Relaxed structures from a DFT study of N on O's site in amorphous In-Ga-Zn oxide (In:Ga:Zn = 1:4:1)

They can include metastable forms and reference structures, such as a clean host or a free molecule. Learned potentials proposed many of the starting structures, and made any amorphous part.

A periodic cell (Ga48In12NO101Zn12, charge +1), relaxed in r2SCAN:
174
Lattice="12.8 0 0 0 12.8 0 0 0 12.8" pbc="T T T"
O 7.604 4.593 0.138
O 8.541 12.774 0.105
Zn 11.887 5.64 0.322
Ga 5.456 1.683 0.406
O 12.772 3.869 0.358
O 2.675 5.876 0.378
O 8.483 9.86 0.494
O 11.198 10.779 0.524
O 11.93 1.204 0.569
O 9.695 2.943 0.55
O 5.213 4.135 0.616
In 6.991 11.366 0.592
Zn 1.654 7.565 0.76
Ga 1.557 10.615 0.832
Ga 2.667 0.812 1.148
Zn 8.71 1.439 1.241
O 10.254 5.604 1.281
Ga 4.274 8.785 1.313
Zn 1.387 4.65 1.388
O 7.82 6.953 1.506
O 10.785 8.371 1.466
O 6.811 2.092 1.63
O 2.894 11.848 1.626
O 0.317 6.496 1.731
O 2.508 9.128 1.706
Ga 9.85 10.019 1.731
O 4.239 1.53 1.83
Ga 6.826 4.041 1.829
O 5.662 9.951 1.798
In 4.173 5.447 1.859
Ga 9.958 3.98 2.044
Ga 9.519 7.152 2.138
O 1.538 1.833 2.236
Ga 12.518 1.874 2.169
O 4.913 7.349 2.301
Zn 6.779 8.19 2.509
O 0.578 11.127 2.485
O 7.107 12.049 2.666
O 2.576 4.396 2.913
O 11.435 3.205 2.95
O 8.364 4.077 2.959
O 8.723 8.914 3.018
O 9.278 1.227 3.06
O 10.088 11.274 3.113
O 5.611 4.608 3.166
In 5.667 1.011 3.286
Ga 12.27 7.02 3.293
Ga 2.2 11.617 3.309
Ga 11.878 11.592 3.427
Ga 5.969 10.693 3.509
O 12.071 0.678 3.556
O 10.422 6.719 3.744
O 12.745 8.702 3.91
Ga 8.508 12.541 3.935
In 2.544 2.474 4.039
O 2.852 7.301 4.208
Ga 10.619 1.534 4.292
O 6.117 9.014 4.301
O 4.97 12.03 4.262
Ga 1.776 8.768 4.367
O 2.837 10.272 4.369
Zn 8.211 2.99 4.525
Zn 2.077 5.54 4.495
O 0.203 5.824 4.473
O 2.216 0.219 4.571
O 4.579 2.375 4.649
Zn 12.144 4.142 4.572
O 7.244 1.193 4.713
Ga 8.865 9.476 4.723
Ga 5.122 4.281 4.907
In 4.745 7.651 4.969
O 7.772 10.994 4.961
O 0.838 2.959 5.144
O 12.51 11.342 5.171
O 10.153 2.989 5.298
O 9.776 0.218 5.422
Ga 9.835 6.784 5.495
O 5.819 5.985 5.597
O 10.408 9.831 5.607
O 3.387 4.612 5.707
O 6.713 3.627 5.828
O 8.426 7.986 5.826
Ga 12.125 9.101 5.794
Ga 0.882 12.645 5.841
In 3.7 11.611 5.904
O 9.036 5.252 6.102
O 1.132 8.78 6.136
O 11.364 7.388 6.31
In 6.049 1.684 6.381
Zn 10.951 11.515 6.414
Ga 7.233 5.292 6.56
Ga 6.854 11.106 6.556
O 11.928 4.515 6.651
O 5.175 10.424 6.829
Ga 0.253 2.819 6.932
O 3.789 8.097 6.864
O 4.526 0.419 6.96
O 0.041 0.966 6.951
Ga 10.075 3.81 7.008
O 1.922 11.591 6.966
Ga 9.168 0.711 7.171
O 1.488 6.245 7.345
Ga 12.415 6.217 7.266
O 7.448 12.695 7.319
Ga 2.818 4.878 7.457
Ga 2.078 8.008 7.491
O 8.753 2.474 7.644
Ga 7.902 8.342 7.597
O 12.131 10.017 7.63
O 6.271 7.643 7.909
O 1.715 3.407 7.989
Ga 4.984 8.954 7.978
O 7.556 10.11 7.953
N 10.432 12.387 8.046
O 11.564 2.62 8.276
Ga 0.958 10.734 8.271
O 7.381 5.305 8.405
O 5.979 2.115 8.476
O 10.143 4.909 8.577
O 9.214 7.693 8.664
Ga 4.836 0.627 8.756
O 3.863 5.422 8.808
O 12.188 7.302 8.824
O 1.904 9.263 8.844
O 9.752 11.34 8.805
In 10.817 9.064 8.91
Zn 5.649 6.019 8.951
In 11.977 0.61 9.143
Ga 7.719 11.717 9.121
Ga 7.647 2.314 9.241
Ga 8.863 5.98 9.362
Ga 11.323 3.936 9.54
O 0.621 11.957 9.57
O 5.778 12.041 9.552
O 3.35 1.006 9.71
O 8.309 0.676 9.798
Ga 1.325 3.374 9.801
O 4.612 8.793 9.757
O 0.12 4.801 9.892
Ga 0.275 6.627 10.273
O 0.3 2.021 10.541
O 2.029 7.082 10.512
O 7.719 3.443 10.658
In 2.695 9.093 10.821
O 8.227 11.073 10.797
O 2.726 3.781 10.879
O 10.367 9.128 10.931
Zn 1.936 12.553 10.908
O 5.535 5.72 10.957
O 10.994 0.095 11.091
Ga 3.61 2.195 11.063
O 10.687 3.255 11.076
In 3.453 5.744 11.135
O 9.192 5.742 11.14
O 7.441 8.014 11.213
O 3.236 11.082 11.166
Ga 4.978 11.625 11.2
Ga 9.185 12.65 11.219
Ga 5.689 8.579 11.259
O 5.368 2.441 11.501
Ga 8.627 9.439 11.5
Ga 6.186 4.16 11.729
O 12.173 6.944 11.8
Ga 9.1 3.956 11.864
O 5.973 10.26 11.877
Ga 12.087 2.535 12.077
O 2.624 1.209 12.219
O 4.193 8.176 12.317
O 1.068 9.173 12.396
Zn 7.946 6.55 12.452
In 11.759 8.879 12.467
O 0.879 11.947 12.527
Ga 11.906 12.284 12.583
O 5.523 12.727 12.62

A periodic cell (Ga48In12NO101Zn12, charge +1), relaxed in HSE06:
174
Lattice="12.8 0 0 0 12.8 0 0 0 12.8" pbc="T T T"
O 7.594 4.588 0.134
O 8.517 12.787 0.092
Zn 11.887 5.655 0.331
Ga 5.45 1.674 0.413
O 12.775 3.881 0.354
O 2.692 5.876 0.366
O 9.678 2.949 0.546
O 8.487 9.888 0.492
O 11.195 10.785 0.509
O 11.941 1.213 0.556
O 5.219 4.126 0.628
In 6.986 11.373 0.601
Zn 1.663 7.57 0.752
Ga 1.542 10.613 0.842
Ga 2.659 0.814 1.15
Zn 8.696 1.442 1.242
O 10.264 5.609 1.302
Ga 4.274 8.792 1.302
Zn 1.397 4.668 1.376
O 7.843 6.963 1.502
O 10.782 8.385 1.453
O 6.795 2.084 1.641
O 2.862 11.857 1.638
O 0.326 6.508 1.732
O 2.513 9.137 1.691
Ga 9.852 10.027 1.724
O 4.236 1.511 1.831
Ga 6.82 4.03 1.83
In 4.184 5.444 1.846
O 5.659 9.952 1.797
Ga 9.953 3.981 2.036
Ga 9.531 7.167 2.143
O 1.531 1.834 2.24
Ga 12.51 1.873 2.164
O 4.916 7.338 2.235
Zn 6.765 8.165 2.511
O 0.563 11.115 2.495
O 7.095 12.042 2.673
O 11.429 3.202 2.943
O 8.36 4.061 2.948
O 2.59 4.4 2.905
O 8.728 8.914 3.018
O 9.258 1.22 3.066
O 10.091 11.269 3.111
O 5.612 4.617 3.166
In 5.65 0.998 3.291
Ga 12.287 7.013 3.303
Ga 2.177 11.617 3.318
Ga 11.872 11.595 3.442
O 12.05 0.679 3.539
Ga 5.958 10.68 3.507
O 10.437 6.742 3.749
O 12.772 8.681 3.938
Ga 8.49 12.536 3.939
In 2.539 2.477 4.029
O 2.891 7.323 4.243
Ga 10.603 1.524 4.284
O 6.09 8.997 4.291
O 4.971 12.019 4.266
Ga 1.793 8.77 4.406
O 2.822 10.287 4.383
Zn 8.207 2.975 4.516
Zn 2.105 5.556 4.478
O 0.224 5.806 4.459
O 2.209 0.219 4.574
O 4.564 2.377 4.637
Zn 12.166 4.126 4.566
O 7.22 1.186 4.712
Ga 8.884 9.479 4.715
Ga 5.119 4.282 4.9
In 4.76 7.655 5.047
O 7.772 10.979 4.961
O 0.85 2.944 5.147
O 12.513 11.367 5.179
O 10.149 2.972 5.299
O 9.764 0.212 5.417
Ga 9.84 6.783 5.495
O 5.83 5.978 5.605
O 10.432 9.826 5.588
O 3.397 4.622 5.711
O 6.704 3.619 5.821
O 8.447 7.998 5.831
Ga 12.128 9.078 5.806
In 3.703 11.615 5.904
Ga 0.895 12.646 5.857
O 9.042 5.25 6.097
O 1.134 8.784 6.164
O 11.373 7.37 6.313
In 6.038 1.685 6.373
Zn 10.956 11.506 6.422
Ga 7.242 5.273 6.555
Ga 6.86 11.107 6.555
O 11.937 4.504 6.652
O 5.179 10.433 6.824
Ga 0.262 2.813 6.934
O 3.788 8.117 6.901
O 4.532 0.418 6.956
O 0.064 0.968 6.968
Ga 10.084 3.801 7.003
O 1.929 11.579 6.97
Ga 9.168 0.71 7.163
Ga 12.42 6.203 7.274
O 7.454 12.692 7.313
O 1.49 6.25 7.354
Ga 2.817 4.881 7.455
Ga 2.077 8.011 7.519
O 8.761 2.47 7.645
Ga 7.906 8.345 7.595
O 12.12 10.003 7.649
O 6.27 7.661 7.903
O 7.551 10.109 7.949
O 1.714 3.415 7.989
Ga 4.998 8.981 7.993
N 10.424 12.393 8.046
O 11.565 2.615 8.274
Ga 0.953 10.732 8.275
O 7.382 5.325 8.393
O 5.99 2.106 8.459
O 10.147 4.899 8.571
Ga 4.846 0.625 8.75
O 9.216 7.694 8.661
O 3.86 5.425 8.801
O 12.189 7.286 8.831
O 9.746 11.354 8.778
In 10.832 9.031 8.926
O 1.882 9.26 8.869
Zn 5.648 6.026 8.953
In 11.966 0.605 9.138
Ga 7.736 11.718 9.112
Ga 7.649 2.304 9.235
Ga 8.871 5.974 9.348
Ga 11.322 3.925 9.538
O 0.618 11.971 9.555
O 5.787 12.048 9.55
O 3.37 1.003 9.713
O 8.312 0.675 9.795
Ga 1.316 3.377 9.796
O 4.62 8.818 9.761
O 0.113 4.801 9.887
Ga 0.277 6.622 10.282
O 0.282 2.036 10.533
O 2.029 7.081 10.524
O 7.705 3.426 10.657
In 2.7 9.095 10.829
O 8.245 11.07 10.781
O 2.724 3.773 10.862
O 10.367 9.127 10.931
Zn 1.939 12.537 10.909
O 5.512 5.697 10.956
O 10.985 0.091 11.087
Ga 3.602 2.187 11.064
O 10.687 3.271 11.083
In 3.442 5.729 11.118
O 9.171 5.73 11.125
O 3.249 11.079 11.149
O 7.434 8.03 11.232
Ga 4.985 11.634 11.194
Ga 9.178 12.649 11.218
Ga 5.69 8.609 11.263
O 5.349 2.444 11.521
Ga 8.626 9.449 11.505
Ga 6.177 4.152 11.734
O 12.171 6.955 11.798
Ga 9.083 3.95 11.854
O 5.991 10.283 11.874
Ga 12.09 2.552 12.076
O 2.618 1.208 12.222
O 4.189 8.214 12.302
O 1.059 9.177 12.396
Zn 7.942 6.547 12.45
In 11.758 8.887 12.464
O 0.872 11.936 12.525
Ga 11.905 12.289 12.574
O 5.519 12.726 12.623

A periodic cell (Ga48In12NO101Zn12, net moment 1 μB), relaxed in r2SCAN:
174
Lattice="12.8 0 0 0 12.8 0 0 0 12.8" pbc="T T T"
O 8.514 0.028 0.023
O 7.452 4.606 0.183
O 5.457 0.109 0.277
O 0.019 3.916 0.333
Zn 11.955 5.689 0.272
O 11.11 10.761 0.317
O 4.899 3.945 0.389
O 2.697 5.964 0.368
O 8.481 9.927 0.369
O 11.775 1.268 0.605
Ga 5.355 2.011 0.551
O 9.572 2.996 0.611
In 6.996 11.437 0.631
Ga 1.617 10.688 0.708
Zn 1.697 7.619 0.873
Ga 2.666 0.816 1.172
O 10.308 5.597 1.203
Zn 8.713 1.4 1.296
O 10.805 8.38 1.335
Zn 1.447 4.645 1.353
Ga 4.32 8.852 1.355
O 7.888 6.895 1.475
Ga 9.848 10.017 1.643
O 2.889 11.867 1.637
O 6.819 2.207 1.714
O 2.546 9.191 1.696
In 4.233 5.396 1.771
O 0.368 6.466 1.785
O 5.732 10.006 1.78
O 4.096 1.692 1.997
Ga 7.083 4.101 1.956
O 4.983 7.285 2.025
O 1.475 1.856 2.134
Ga 10.092 4.005 2.062
Ga 9.6 7.156 2.083
Ga 12.458 1.787 2.233
O 0.547 11.116 2.412
Zn 6.78 8.039 2.501
O 7.158 12.104 2.636
O 2.628 4.425 2.901
O 8.809 8.876 2.948
O 11.563 3.276 2.95
O 10.134 11.317 2.957
O 9.354 1.226 3.12
O 8.554 4.147 3.079
O 5.697 4.61 3.078
In 5.678 0.941 3.224
Ga 2.147 11.53 3.299
Ga 12.39 6.989 3.367
Ga 11.882 11.481 3.477
Ga 6.089 10.66 3.597
O 12.104 0.612 3.653
O 10.555 6.636 3.689
In 2.646 2.41 3.925
O 0.11 8.654 3.93
Ga 8.485 12.508 3.965
O 6.157 8.863 4.158
O 4.938 11.998 4.152
O 3.104 7.341 4.394
O 2.837 10.254 4.404
O 2.202 0.167 4.54
Ga 10.636 1.322 4.478
Zn 8.301 2.873 4.516
Zn 12.344 4.115 4.513
Zn 2.301 5.577 4.513
Ga 1.899 8.7 4.535
O 7.245 1.171 4.636
O 4.653 2.36 4.631
O 0.365 5.889 4.685
Ga 8.805 9.414 4.699
Ga 5.226 4.264 4.864
O 7.69 10.938 4.86
O 0.985 2.934 5.092
O 12.64 11.172 5.145
O 10.472 9.833 5.338
O 10.144 2.786 5.426
Ga 9.923 6.691 5.438
In 4.933 7.794 5.401
O 9.709 0.037 5.489
O 5.912 5.957 5.611
O 3.528 4.567 5.703
O 8.464 7.8 5.662
Ga 12.188 9.25 5.721
O 6.789 3.566 5.774
Ga 0.88 12.552 5.832
In 3.756 11.574 5.872
O 9.144 5.166 6.127
In 6.01 1.6 6.32
O 11.386 7.415 6.318
O 1.124 8.715 6.26
O 5.328 10.262 6.41
O 11.98 4.431 6.544
Ga 7.323 5.199 6.529
Ga 12.683 6.167 6.812
Ga 7.002 11.056 6.849
O 0.05 0.947 6.896
Ga 0.333 2.789 6.868
Zn 10.293 10.997 6.898
O 4.363 0.447 6.978
O 1.927 11.518 6.995
Ga 10.136 3.727 7.066
O 3.821 8.264 7.138
O 7.301 0.044 7.15
Ga 9.02 0.713 7.171
O 1.704 6.221 7.227
O 8.532 10.038 7.24
Ga 2.95 4.819 7.447
Ga 8.041 8.298 7.45
Ga 2.107 8.001 7.66
O 11.965 9.947 7.69
O 8.723 2.463 7.776
O 6.328 7.828 7.807
O 1.746 3.431 7.924
Ga 5.133 9.267 8.101
N 10.347 12.53 8.066
O 11.647 2.633 8.298
Ga 0.855 10.698 8.252
O 5.82 2.245 8.392
O 7.309 5.31 8.369
O 10.163 4.826 8.635
O 9.196 7.497 8.612
O 6.357 10.612 8.635
Ga 4.448 0.978 8.713
O 12.459 6.977 8.663
O 3.967 5.312 8.844
In 11.028 8.433 8.819
Zn 5.647 6.212 8.91
O 1.71 9.248 8.986
In 11.957 0.647 9.101
Ga 7.467 2.323 9.244
Ga 8.794 5.818 9.36
O 0.571 11.977 9.523
O 2.954 1.621 9.576
Ga 11.428 3.947 9.578
Ga 1.522 3.123 9.758
O 4.549 8.8 9.792
O 7.834 0.633 9.943
Ga 6.756 11.792 9.941
O 0.284 4.599 9.99
O 5.035 12.648 10.038
Ga 0.451 6.421 10.228
O 2.151 7.04 10.449
O 8.476 11.085 10.477
O 0.357 1.896 10.634
O 7.745 3.5 10.626
O 10.439 9.039 10.745
In 2.685 9.077 10.879
O 10.92 0.193 11.029
O 5.612 5.756 10.969
Zn 1.684 12.614 10.96
Ga 3.688 2.305 11.14
O 10.719 3.349 11.142
O 2.66 3.795 11.087
Ga 9.117 12.723 11.109
In 3.53 5.696 11.152
O 9.053 5.788 11.17
O 7.372 8.241 11.222
Ga 5.69 8.976 11.228
O 5.482 2.354 11.415
Ga 8.75 9.516 11.369
O 5.991 10.808 11.562
O 2.96 11.061 11.596
Ga 6.179 4.127 11.663
O 12.231 6.908 11.654
Ga 4.48 12.08 11.744
Ga 9.08 4.02 11.916
Ga 12.127 2.576 12.093
O 3.018 0.923 12.169
O 4.289 8.491 12.323
In 11.779 8.863 12.342
Zn 7.743 6.653 12.385
O 1.049 9.178 12.412
O 0.765 12.135 12.618
Ga 11.762 12.356 12.586

A periodic cell (Ga48In12NO101Zn12, net moment 1 μB), relaxed in HSE06:
174
Lattice="12.8 0 0 0 12.8 0 0 0 12.8" pbc="T T T"
O 8.485 0.04 0.009
O 7.463 4.602 0.181
O 5.434 0.093 0.261
O 0.024 3.919 0.326
Zn 11.949 5.691 0.281
O 11.124 10.762 0.326
O 4.949 3.942 0.446
O 2.721 5.954 0.363
O 8.483 9.964 0.377
O 11.808 1.265 0.586
Ga 5.342 1.989 0.557
O 9.575 2.99 0.594
In 6.982 11.448 0.637
Ga 1.534 10.65 0.807
Zn 1.705 7.604 0.857
Ga 2.66 0.788 1.163
O 10.308 5.598 1.219
Zn 8.692 1.407 1.288
Zn 1.455 4.659 1.34
O 10.794 8.386 1.328
Ga 4.31 8.864 1.36
O 7.897 6.918 1.469
Ga 9.848 10.021 1.648
O 2.855 11.841 1.642
O 6.799 2.189 1.719
O 2.534 9.167 1.724
In 4.238 5.401 1.775
O 0.369 6.471 1.783
O 5.727 10.008 1.788
Ga 7.047 4.081 1.94
O 4.09 1.656 1.993
Ga 10.075 3.999 2.048
O 4.974 7.289 2.004
O 1.476 1.825 2.144
Ga 9.601 7.162 2.088
Ga 12.458 1.785 2.226
Zn 6.771 8.044 2.497
O 0.541 11.102 2.466
O 7.133 12.11 2.641
O 11.55 3.266 2.936
O 2.635 4.421 2.892
O 8.531 4.124 3.049
O 8.81 8.878 2.953
O 10.135 11.306 2.968
O 9.329 1.215 3.113
O 5.695 4.625 3.09
In 5.659 0.937 3.236
Ga 2.154 11.548 3.326
Ga 12.395 6.981 3.37
Ga 11.866 11.487 3.516
O 12.079 0.616 3.641
Ga 6.079 10.658 3.603
O 10.559 6.648 3.688
In 2.638 2.41 3.915
O 0.117 8.64 3.941
Ga 8.458 12.516 3.97
O 6.128 8.862 4.162
O 4.928 11.995 4.158
O 3.1 7.347 4.404
O 2.833 10.268 4.422
Ga 10.611 1.328 4.455
Zn 8.29 2.881 4.511
Zn 12.344 4.102 4.507
Zn 2.299 5.577 4.502
Ga 1.904 8.71 4.528
O 2.195 0.174 4.556
O 7.223 1.178 4.634
O 4.635 2.369 4.624
O 0.364 5.869 4.666
Ga 8.821 9.425 4.695
Ga 5.221 4.267 4.867
O 7.686 10.933 4.851
O 0.991 2.93 5.09
O 12.631 11.188 5.176
O 10.488 9.829 5.333
O 10.142 2.792 5.413
Ga 9.929 6.694 5.434
In 4.929 7.775 5.393
O 9.694 0.051 5.479
O 5.917 5.957 5.616
O 3.531 4.589 5.71
O 8.484 7.813 5.663
Ga 12.193 9.231 5.726
O 6.779 3.568 5.775
In 3.765 11.576 5.888
Ga 0.894 12.549 5.858
O 9.145 5.172 6.124
In 6.011 1.603 6.317
O 11.403 7.403 6.301
O 1.137 8.739 6.257
O 5.329 10.284 6.434
O 11.987 4.427 6.546
Ga 7.326 5.196 6.528
Ga 12.672 6.16 6.84
O 0.09 0.954 6.923
Ga 0.345 2.791 6.866
Zn 10.312 10.991 6.897
Ga 7.006 11.059 6.853
O 4.373 0.458 6.972
O 1.941 11.511 7.009
O 7.306 0.046 7.138
Ga 10.142 3.722 7.058
O 3.846 8.258 7.131
Ga 9.023 0.711 7.165
O 1.691 6.24 7.236
O 8.539 10.046 7.225
Ga 2.94 4.839 7.444
Ga 8.057 8.308 7.445
Ga 2.127 8.017 7.636
O 11.964 9.928 7.708
O 8.733 2.46 7.767
O 6.353 7.831 7.814
O 1.742 3.452 7.924
Ga 5.156 9.258 8.105
N 10.365 12.545 8.052
O 11.644 2.631 8.287
Ga 0.859 10.686 8.256
O 5.84 2.249 8.378
O 7.32 5.32 8.364
O 10.167 4.814 8.627
O 9.215 7.507 8.605
O 6.381 10.602 8.64
Ga 4.464 0.995 8.705
O 12.431 6.973 8.68
O 3.95 5.343 8.838
Zn 5.653 6.202 8.918
In 11.032 8.444 8.857
O 1.718 9.234 8.981
In 11.966 0.653 9.097
Ga 7.481 2.315 9.235
Ga 8.812 5.826 9.34
O 0.553 11.969 9.513
O 2.974 1.644 9.556
Ga 11.432 3.936 9.57
Ga 1.521 3.133 9.753
O 4.564 8.787 9.791
O 7.867 0.627 9.922
Ga 6.786 11.794 9.927
O 0.28 4.609 9.982
O 5.084 12.677 10.017
Ga 0.442 6.427 10.236
O 2.135 7.049 10.494
O 8.496 11.087 10.478
O 0.342 1.919 10.61
O 7.726 3.47 10.638
O 10.436 9.039 10.769
In 2.695 9.085 10.874
O 10.926 0.184 11.029
O 5.583 5.726 10.973
Zn 1.688 12.534 10.963
Ga 3.662 2.29 11.141
O 10.722 3.355 11.136
O 2.659 3.795 11.083
In 3.515 5.689 11.13
O 9.041 5.769 11.149
Ga 9.124 12.722 11.114
O 7.372 8.254 11.248
Ga 5.693 8.991 11.228
O 5.445 2.363 11.444
Ga 8.745 9.529 11.388
O 6.015 10.817 11.549
O 3.002 11.08 11.451
Ga 6.173 4.119 11.682
O 12.229 6.919 11.663
Ga 4.505 12.075 11.695
Ga 9.07 4.005 11.897
Ga 12.13 2.585 12.084
O 2.989 0.921 12.165
O 4.282 8.55 12.327
Zn 7.764 6.648 12.385
In 11.778 8.864 12.354
O 1.048 9.185 12.432
O 0.77 12.085 12.631
Ga 11.774 12.351 12.576

A periodic cell (Ga48In12NO101Zn12, charge -1), relaxed in r2SCAN:
174
Lattice="12.8 0 0 0 12.8 0 0 0 12.8" pbc="T T T"
O 7.461 4.612 0.175
O 5.471 0.114 0.265
O 0.031 3.921 0.315
Zn 11.957 5.683 0.281
O 11.116 10.747 0.338
O 4.908 3.954 0.367
O 2.697 5.97 0.378
O 8.492 9.899 0.397
Ga 5.38 2.012 0.526
O 11.783 1.267 0.642
O 9.571 2.993 0.609
Ga 1.73 10.725 0.578
In 7.055 11.471 0.577
Zn 1.704 7.64 0.893
Ga 2.676 0.851 1.18
Zn 8.786 1.327 1.232
O 10.309 5.597 1.209
Ga 4.353 8.842 1.34
Zn 1.444 4.647 1.36
O 10.82 8.367 1.357
O 7.904 6.907 1.488
O 2.911 11.905 1.631
O 6.85 2.193 1.676
O 2.584 9.225 1.652
O 5.766 10.003 1.748
Ga 9.861 10.003 1.672
In 4.245 5.392 1.766
O 0.378 6.476 1.796
Ga 7.101 4.075 1.944
O 4.117 1.725 1.973
O 4.991 7.279 2.05
O 1.483 1.878 2.145
Ga 10.097 3.997 2.059
Ga 9.611 7.152 2.11
Ga 12.464 1.795 2.264
O 0.55 11.145 2.372
Zn 6.8 8.047 2.513
O 7.182 12.122 2.598
O 11.593 3.314 2.927
O 2.637 4.433 2.901
O 8.845 8.869 3.004
O 10.157 11.303 2.977
O 9.38 1.223 3.101
O 8.56 4.152 3.076
O 5.708 4.586 3.064
In 5.687 0.946 3.192
Ga 2.136 11.517 3.262
Ga 12.392 6.992 3.379
Ga 11.909 11.489 3.457
Ga 6.113 10.668 3.558
O 12.115 0.624 3.682
O 10.564 6.612 3.704
In 2.646 2.42 3.941
O 0.092 8.662 3.942
Ga 8.475 12.532 3.978
O 6.143 8.872 4.145
O 4.956 12.001 4.123
O 3.08 7.348 4.394
O 2.833 10.252 4.381
O 2.215 0.163 4.518
Ga 10.627 1.294 4.515
Zn 8.32 2.873 4.512
Zn 12.3 4.113 4.542
Zn 2.288 5.575 4.512
Ga 1.88 8.71 4.548
O 7.239 1.198 4.602
O 4.653 2.361 4.623
O 0.356 5.888 4.698
Ga 8.825 9.447 4.758
O 7.675 10.951 4.828
Ga 5.23 4.264 4.853
O 0.99 2.966 5.095
O 12.672 11.158 5.12
O 10.188 2.829 5.386
In 4.918 7.807 5.382
O 9.674 0.053 5.51
Ga 9.925 6.686 5.451
O 10.46 9.882 5.457
O 5.91 5.967 5.594
O 3.531 4.572 5.696
O 8.462 7.786 5.663
Ga 12.179 9.29 5.75
O 6.788 3.573 5.771
In 3.759 11.585 5.834
Ga 0.889 12.551 5.807
O 9.142 5.159 6.134
In 6.019 1.601 6.313
O 11.381 7.422 6.331
O 1.116 8.719 6.272
O 5.302 10.246 6.391
Ga 7.319 5.207 6.519
O 11.979 4.436 6.568
O 0.043 0.952 6.842
Ga 12.678 6.173 6.817
Ga 6.962 11.067 6.845
Ga 0.336 2.788 6.871
O 4.351 0.452 6.962
O 1.94 11.519 6.974
O 7.271 0.051 7.113
Ga 10.119 3.699 7.069
O 3.817 8.243 7.139
Zn 10.273 11.038 7.064
O 1.7 6.221 7.232
O 8.457 10.014 7.19
Ga 9.04 0.633 7.282
Ga 2.951 4.822 7.441
Ga 8.025 8.278 7.45
Ga 2.101 8.001 7.668
O 12 9.96 7.725
O 8.71 2.445 7.773
O 6.314 7.824 7.828
O 1.752 3.431 7.922
Ga 5.115 9.266 8.098
O 11.665 2.612 8.297
Ga 0.891 10.721 8.265
O 5.795 2.235 8.393
O 7.312 5.321 8.36
N 10.109 12.428 8.377
O 10.159 4.803 8.638
O 9.2 7.499 8.616
O 6.291 10.647 8.623
Ga 4.43 0.956 8.705
O 12.462 6.993 8.673
O 3.971 5.306 8.836
In 11.029 8.45 8.83
Zn 5.642 6.213 8.904
In 11.846 0.551 8.979
O 1.745 9.265 8.99
Ga 7.448 2.298 9.242
Ga 8.8 5.812 9.356
O 0.599 12.035 9.487
O 2.943 1.627 9.576
Ga 11.429 3.919 9.573
Ga 1.523 3.136 9.76
O 4.549 8.797 9.797
O 7.726 0.619 9.986
O 0.279 4.597 9.978
Ga 6.697 11.778 9.973
O 4.95 12.617 10.054
Ga 0.443 6.416 10.235
O 2.15 7.024 10.435
O 8.399 11.026 10.493
O 7.751 3.501 10.609
O 0.405 1.899 10.672
O 10.443 9.034 10.765
Zn 1.55 0.07 10.939
In 2.694 9.051 10.886
Ga 9.192 12.662 10.894
O 5.617 5.755 10.953
O 10.976 0.231 11.064
Ga 3.702 2.314 11.126
O 10.731 3.341 11.146
O 2.677 3.807 11.079
In 3.541 5.708 11.172
O 9.064 5.779 11.167
O 7.375 8.22 11.24
Ga 5.694 8.955 11.235
O 5.492 2.359 11.396
Ga 8.753 9.494 11.396
Ga 6.192 4.133 11.647
O 5.95 10.791 11.579
O 12.227 6.902 11.662
O 2.965 10.98 11.744
Ga 4.436 12.073 11.782
Ga 9.087 4.005 11.904
Ga 12.126 2.552 12.104
O 3.024 0.933 12.167
O 4.311 8.402 12.319
Zn 7.768 6.642 12.4
In 11.789 8.863 12.363
O 1.054 9.157 12.396
O 0.763 12.153 12.576
Ga 11.751 12.35 12.612
O 8.587 0.007 12.698
